Relaxed crystal structures

Sr2La2O5 (P-3m1), relaxed in r2SCAN:
{"group": "P-3m1", "cell": {"a": 3.777, "c": 12.556}, "sites": [["Sr", "2d", "1/3", "2/3", 0.1219], ["La", "2d", "1/3", "2/3", 0.6301], ["O", "1a", 0, 0, 0], ["O", "2c", 0, 0, 0.2427], ["O", "2d", "1/3", "2/3", 0.4282]]}

Sr2La2O5 (C2/m), relaxed in r2SCAN:
{"group": "C2/m", "cell": {"a": 18.856, "b": 3.74, "c": 9.158, "beta": 98.82}, "sites": [["La", "4i", 0.0567, 0, 0.2472], ["La", "4i", 0.5974, 0, 0.6207], ["Sr", "4i", 0.1672, 0, 0.9711], ["Sr", "4i", 0.7266, 0, 0.3273], ["O", "4i", 0.9283, 0, 0.2355], ["O", "4i", 0.4671, 0, 0.6213], ["O", "4i", 0.6203, 0, 0.129], ["O", "4i", 0.1621, 0, 0.4698], ["O", "4i", 0.7187, 0, 0.8145]]}

Sr2La2O5 (P-3m1), relaxed in r2SCAN:
{"group": "P-3m1", "cell": {"a": 3.827, "c": 72.554}, "sites": [["Sr", "2d", "1/3", "2/3", 0.0198], ["Sr", "2c", 0, 0, 0.0595], ["Sr", "2d", "1/3", "2/3", 0.9008], ["Sr", "2d", "1/3", "2/3", 0.1388], ["Sr", "2c", 0, 0, 0.1785], ["Sr", "2d", "1/3", "2/3", 0.7819], ["La", "2d", "1/3", "2/3", 0.2595], ["La", "2d", "1/3", "2/3", 0.6962], ["La", "2d", "1/3", "2/3", 0.3468], ["La", "2d", "1/3", "2/3", 0.6089], ["La", "2d", "1/3", "2/3", 0.4342], ["La", "2d", "1/3", "2/3", 0.5215], ["O", "1a", 0, 0, 0], ["O", "2d", "1/3", "2/3", 0.9603], ["O", "2d", "1/3", "2/3", 0.0793], ["O", "2c", 0, 0, 0.119], ["O", "2d", "1/3", "2/3", 0.8414], ["O", "2d", "1/3", "2/3", 0.1983], ["O", "2c", 0, 0, 0.2377], ["O", "2d", "1/3", "2/3", 0.7308], ["O", "2d", "1/3", "2/3", 0.294], ["O", "2c", 0, 0, 0.3253], ["O", "2d", "1/3", "2/3", 0.6434], ["O", "2d", "1/3", "2/3", 0.3814], ["O", "2c", 0, 0, 0.4126], ["O", "2d", "1/3", "2/3", 0.5561], ["O", "2d", "1/3", "2/3", 0.4687], ["O", "1b", 0, 0, 0.5]]}

Sr2La2O5 (C2/m), relaxed in r2SCAN:
{"group": "C2/m", "cell": {"a": 53.879, "b": 3.816, "c": 12.452, "beta": 103.84}, "sites": [["Sr", "2a", 0, 0, 0], ["La", "4i", 0.5731, 0, 0.0697], ["La", "4i", 0.1387, 0, 0.0977], ["La", "4i", 0.7027, 0, 0.1183], ["La", "4i", 0.2656, 0, 0.1356], ["La", "4i", 0.8282, 0, 0.1516], ["La", "4i", 0.3917, 0, 0.172], ["La", "4i", 0.9561, 0, 0.2035], ["La", "4i", 0.5196, 0, 0.2916], ["Sr", "4i", 0.0781, 0, 0.3358], ["Sr", "4i", 0.6337, 0, 0.3458], ["Sr", "4i", 0.1936, 0, 0.3632], ["Sr", "4i", 0.7549, 0, 0.381], ["Sr", "4i", 0.316, 0, 0.3975], ["Sr", "4i", 0.876, 0, 0.4107], ["Sr", "4i", 0.4371, 0, 0.4348], ["Sr", "2c", 0, 0, 0.5], ["O", "4i", 0.0468, 0, 1.0008], ["O", "4i", 0.6139, 0, 0.0287], ["O", "4i", 0.1791, 0, 0.0537], ["O", "4i", 0.7423, 0, 0.0721], ["O", "4i", 0.3047, 0, 0.0877], ["O", "4i", 0.8684, 0, 0.1097], ["O", "4i", 0.4335, 0, 0.1392], ["O", "4i", 1, 0, 0.1908], ["O", "4i", 0.5557, 0, 0.2285], ["O", "4i", 0.1085, 0, 0.2201], ["O", "4i", 0.6673, 0, 0.2371], ["O", "4i", 0.2294, 0, 0.2572], ["O", "4i", 0.7913, 0, 0.2739], ["O", "4i", 0.3527, 0, 0.2871], ["O", "4i", 0.9166, 0, 0.3112], ["O", "4i", 0.4791, 0, 0.3615], ["O", "4i", 0.0387, 0, 0.4238], ["O", "4i", 0.5998, 0, 0.4683], ["O", "4i", 0.1584, 0, 0.4753], ["O", "4i", 0.7192, 0, 0.4909]]}

Sr2La2O5 (P21/m), relaxed in r2SCAN:
{"group": "P2_1/m", "cell": {"a": 51.209, "b": 3.805, "c": 6.243, "beta": 92.93}, "sites": [["La", "2e", 0.0125, 0.25, 0.2551], ["La", "2e", 0.0803, 0.75, 0.2687], ["La", "2e", 0.1476, 0.25, 0.2851], ["La", "2e", 0.2145, 0.75, 0.2987], ["La", "2e", 0.0553, 0.25, 0.7589], ["La", "2e", 0.1235, 0.75, 0.7738], ["La", "2e", 0.1918, 0.25, 0.7882], ["La", "2e", 0.2611, 0.75, 0.8237], ["Sr", "2e", 0.2762, 0.25, 0.3407], ["Sr", "2e", 0.3267, 0.75, 0.1735], ["Sr", "2e", 0.3274, 0.25, 0.6904], ["Sr", "2e", 0.3851, 0.25, 0.0386], ["Sr", "2e", 0.3842, 0.75, 0.5359], ["Sr", "2e", 0.4422, 0.75, 0.8928], ["Sr", "2e", 0.4424, 0.25, 0.3943], ["Sr", "2e", 0.5001, 0.25, 0.7503], ["O", "2e", 0.0563, 0.25, 0.1556], ["O", "2e", 0.1239, 0.75, 0.1678], ["O", "2e", 0.1921, 0.25, 0.19], ["O", "2e", 0.2559, 0.75, 0.1812], ["O", "2e", 0.0116, 0.25, 0.8581], ["O", "2e", 0.0794, 0.75, 0.87], ["O", "2e", 0.1476, 0.25, 0.8877], ["O", "2e", 0.2144, 0.75, 0.8976], ["O", "2e", 0.0338, 0.75, 0.5065], ["O", "2e", 0.1023, 0.25, 0.5177], ["O", "2e", 0.1691, 0.75, 0.5292], ["O", "2e", 0.2395, 0.25, 0.5893], ["O", "2e", 0.2944, 0.25, 0.969], ["O", "2e", 0.3571, 0.75, 0.8683], ["O", "2e", 0.413, 0.25, 0.7116], ["O", "2e", 0.4714, 0.75, 0.5735], ["O", "2e", 0.302, 0.75, 0.5228], ["O", "2e", 0.3545, 0.25, 0.3472], ["O", "2e", 0.4139, 0.75, 0.2189], ["O", "2e", 0.471, 0.25, 0.0701]]}

Sr2La2O5 (P21/m), relaxed in r2SCAN:
{"group": "P2_1/m", "cell": {"a": 51.902, "b": 3.797, "c": 6.243, "beta": 92.61}, "sites": [["La", "2e", 0.0124, 0.25, 0.2543], ["La", "2e", 0.0795, 0.75, 0.2638], ["La", "2e", 0.1461, 0.25, 0.2762], ["La", "2e", 0.2127, 0.75, 0.2814], ["La", "2e", 0.0546, 0.25, 0.7557], ["La", "2e", 0.1218, 0.75, 0.7663], ["La", "2e", 0.189, 0.25, 0.777], ["La", "2e", 0.2758, 0.25, 0.3151], ["Sr", "2e", 0.2566, 0.75, 0.7865], ["Sr", "2e", 0.3302, 0.75, 0.1807], ["Sr", "2e", 0.328, 0.25, 0.6976], ["Sr", "2e", 0.3865, 0.25, 0.0423], ["Sr", "2e", 0.3857, 0.75, 0.543], ["Sr", "2e", 0.4431, 0.75, 0.8959], ["Sr", "2e", 0.443, 0.25, 0.3967], ["Sr", "2e", 0.5, 0.25, 0.7499], ["O", "2e", 0.0556, 0.25, 0.1525], ["O", "2e", 0.1224, 0.75, 0.1606], ["O", "2e", 0.1898, 0.25, 0.1775], ["O", "2e", 0.2552, 0.75, 0.1704], ["O", "2e", 0.0115, 0.25, 0.8576], ["O", "2e", 0.0785, 0.75, 0.8658], ["O", "2e", 0.1458, 0.25, 0.8786], ["O", "2e", 0.2117, 0.75, 0.8852], ["O", "2e", 0.0334, 0.75, 0.5049], ["O", "2e", 0.101, 0.25, 0.5131], ["O", "2e", 0.1672, 0.75, 0.5191], ["O", "2e", 0.2376, 0.25, 0.5407], ["O", "2e", 0.3026, 0.25, 1.0222], ["O", "2e", 0.3577, 0.75, 0.8649], ["O", "2e", 0.4146, 0.25, 0.7202], ["O", "2e", 0.4715, 0.75, 0.573], ["O", "2e", 0.2998, 0.75, 0.5105], ["O", "2e", 0.3576, 0.25, 0.3671], ["O", "2e", 0.4145, 0.75, 0.2189], ["O", "2e", 0.4715, 0.25, 0.0734]]}

Sr2La2O5 (P21/m), relaxed in r2SCAN:
{"group": "P2_1/m", "cell": {"a": 26.252, "b": 3.825, "c": 6.25, "beta": 98.7}, "sites": [["La", "2e", 0.0228, 0.25, 0.2665], ["La", "2e", 0.155, 0.75, 0.3367], ["La", "2e", 0.11, 0.25, 0.8103], ["La", "2e", 0.2805, 0.25, 0.4286], ["Sr", "2e", 0.2442, 0.75, 0.885], ["Sr", "2e", 0.3883, 0.75, 0.3365], ["Sr", "2e", 0.3846, 0.25, 0.8538], ["Sr", "2e", 0.5015, 0.25, 0.2507], ["O", "2e", 0.1107, 0.25, 0.212], ["O", "2e", 0.2403, 0.75, 0.2671], ["O", "2e", 0.0237, 0.25, 0.8716], ["O", "2e", 0.1539, 0.75, 0.9403], ["O", "2e", 0.0651, 0.75, 0.5314], ["O", "2e", 0.2052, 0.25, 0.6214], ["O", "2e", 0.3328, 0.25, 0.1529], ["O", "2e", 0.4435, 0.75, 0.0474], ["O", "2e", 0.3288, 0.75, 0.6436], ["O", "2e", 0.443, 0.25, 0.5484]]}
